Relaxed surfaces of Mo3I8Hg2 (P-1)

Miller indices refer to the conventional cell with roughly a = 10.7 Å, b = 10.7 Å, c = 10.1 Å, alpha = 81.1°, beta = 80.8°, gamma = 120.0°. A slab's termination, or an adsorbate's site, needn't be the most stable one. Unless it was free, the lattice is the bulk crystal's, which may come from another functional.

A (01-1) slab (8 Hg, 32 I and 12 Mo atoms), relaxed in r2SCAN+rVV10:
52
Lattice="10.8303 0 0 -3.2846 15.2014 0 0 0 29.8479" pbc="T T F"
I 7.959 9.032 6.617
I 3.761 9.284 7.901
Hg 7.54 10.024 9.015
I 2.338 5.941 9.488
I 0.262 9.242 9.706
Mo 2.853 8.525 10.429
I 9.229 5.798 10.489
I 5.505 7.774 10.971
I 3.341 11.177 11.242
Mo 0.8 7.153 11.47
Hg 7.835 10.824 11.497
I 4.982 4.076 11.869
Mo 3.322 6.461 12.046
Mo 1.285 9.62 12.291
I -0.458 11.95 12.487
I 2.341 0.81 12.723
Hg 7.708 4.851 12.895
Mo 3.809 8.945 12.857
I 1.209 4.946 13.073
I 9.05 2.184 13.257
I -0.858 8.279 13.428
I 6.202 10.327 13.849
Mo 1.79 7.556 13.905
I 4.368 6.847 14.611
Hg 2.473 2.439 14.851
I 2.273 10.149 14.863
Hg 7.656 6.448 14.997
I 4.572 13.94 14.985
I 5.762 2.04 15.237
Mo 8.34 1.331 15.943
I 0.643 13.761 15.999
I 0.158 0.608 16.42
I 1.08 6.703 16.591
I 8.92 3.941 16.775
Hg 2.422 4.036 16.953
Mo 3.037 15.143 16.991
I 7.788 8.077 17.125
I 7.303 12.139 17.361
Mo 5.56 14.469 17.557
Mo 6.808 2.426 17.802
I 5.148 4.811 17.979
Mo 9.33 1.734 18.378
Hg -0.99 13.265 18.351
I 3.505 12.911 18.606
I 4.625 1.113 18.877
Mo 7.277 0.362 19.419
I 0.901 3.089 19.359
I 6.583 14.846 20.142
I 7.792 2.946 20.36
Hg -0.695 14.064 20.833
I 3.084 14.805 21.947
I -1.114 15.056 23.231

A (01-1) slab (12 Hg, 48 I and 18 Mo atoms), relaxed in r2SCAN+rVV10:
78
Lattice="10.8303 0 0 -3.2846 15.2014 0 0 0 35.2642" pbc="T T F"
I 7.941 9.354 6.603
I 3.741 9.379 7.934
Hg 7.541 10.196 9.059
I 2.342 6.007 9.474
I 0.252 9.295 9.754
I 9.241 5.829 10.482
Mo 2.85 8.579 10.454
I 5.509 7.831 10.972
I 3.335 11.22 11.31
Mo 0.809 7.181 11.483
Hg 7.822 10.871 11.578
I 4.987 4.098 11.808
Mo 3.335 6.491 12.036
Mo 1.287 9.638 12.341
I 2.333 0.807 12.617
I -0.461 11.955 12.589
Hg 7.689 4.851 12.838
Mo 3.814 8.964 12.886
I 1.235 4.949 13.051
I 9.059 2.183 13.201
I -0.84 8.268 13.467
Mo 1.81 7.551 13.921
I 6.2 10.316 13.917
I 4.397 6.842 14.6
Hg 2.504 2.362 14.788
I 2.273 10.129 14.91
I 4.511 13.959 14.937
Hg 7.677 6.406 14.974
I 5.802 2.121 15.21
Mo 8.36 1.335 15.885
I 0.615 13.91 16.008
I 0.158 0.531 16.331
I 1.143 6.635 16.605
I 9.006 3.93 16.722
Hg 2.51 4.024 16.838
Mo 6.31 0.01 16.957
I 8.099 8.008 17.097
I 7.194 12.08 17.346
Mo 5.538 14.454 17.493
Mo 6.874 2.462 17.771
I 5.217 4.837 17.918
I 4.313 8.909 18.167
Mo 9.386 1.705 18.307
Hg -0.928 12.892 18.426
I 3.405 12.987 18.543
I 0.438 10.281 18.659
I 4.708 1.184 18.933
I 0.966 3.006 19.256
Mo 7.336 0.38 19.379
I 6.609 14.795 20.054
I 7.901 2.957 20.327
Hg 4.734 10.511 20.29
I -0.692 6.788 20.355
Hg -0.923 14.554 20.476
I 8.015 10.074 20.665
I 6.211 6.601 21.347
Mo -0.228 9.366 21.343
I 2.421 8.648 21.797
I 3.352 14.733 22.063
I 0.347 11.968 22.213
Mo 8.597 7.952 22.378
Hg 4.722 12.065 22.426
I 2.533 0.908 22.647
I 2.042 4.962 22.675
Mo 0.294 7.279 22.923
Mo -1.754 10.426 23.229
I 7.424 12.818 23.456
Hg 4.589 6.046 23.686
Mo 0.772 9.735 23.781
I 9.077 5.697 23.954
I 6.902 9.085 24.292
Mo -1.269 8.338 24.81
I 3.171 11.087 24.783
I 1.33 7.621 25.51
I -0.761 10.909 25.79
Hg 4.87 6.72 26.205
I 8.671 7.537 27.33
I 4.47 7.563 28.661

A (10-1) slab (8 Hg, 32 I and 12 Mo atoms), relaxed in r2SCAN+rVV10 with the first 18 atoms held:
52
Lattice="10.5715 0 0 4.2316 15.7424 0 0 0 27.783" pbc="T T F"
Hg 11.008 10.686 11.922
Mo 7.224 7.026 12.222
I 10.685 2.442 12.438
I 14.01 14.124 12.648
Mo 4.734 7.817 12.795
I 7.173 1.257 13.825
I 9.604 6.476 13.792
Hg 6.092 13.365 13.752
I 6.88 9.173 13.93
I 10.228 13.29 13.853
I 3.272 0.245 13.991
I 5.704 5.464 13.958
Hg 11.016 9.098 14.031
Mo 12.373 14.646 14.988
I 3.098 8.339 15.135
I 2.191 4.278 15.345
Mo 9.884 15.437 15.561
Hg 6.1 11.777 15.861
I 8.423 6.601 7.319
I 4.604 5.751 8.469
I 5.766 9.496 8.452
I 12.41 8.486 8.576
Hg 10.928 5.898 8.707
Mo 6.705 7.139 9.638
I 11.171 12.365 9.83
Mo 4.216 7.935 10.177
Hg 11.51 3.925 10.374
I 8.904 8.53 10.566
I 7.692 4.732 10.71
I 4.097 3.064 11.16
Mo 5.127 5.698 11.227
Mo 6.291 9.273 11.194
I 7.171 12.039 11.258
I 3.755 10.215 11.726
I 2.511 6.503 11.862
I 10.365 0.218 15.921
I 13.352 12.248 16.057
I 9.937 10.424 16.525
Mo 7.75 1.022 16.556
I 8.78 3.657 16.623
Mo 10.816 13.191 16.589
I 5.184 1.989 17.073
I 8.204 13.933 17.217
Hg 1.366 2.796 17.409
Mo 12.891 14.528 17.606
I 5.937 10.098 17.953
Mo 10.403 15.324 18.145
Hg 1.948 0.822 19.076
I 4.698 13.977 19.207
I 8.272 0.969 19.314
I 11.342 12.967 19.331
I 4.453 0.12 20.464
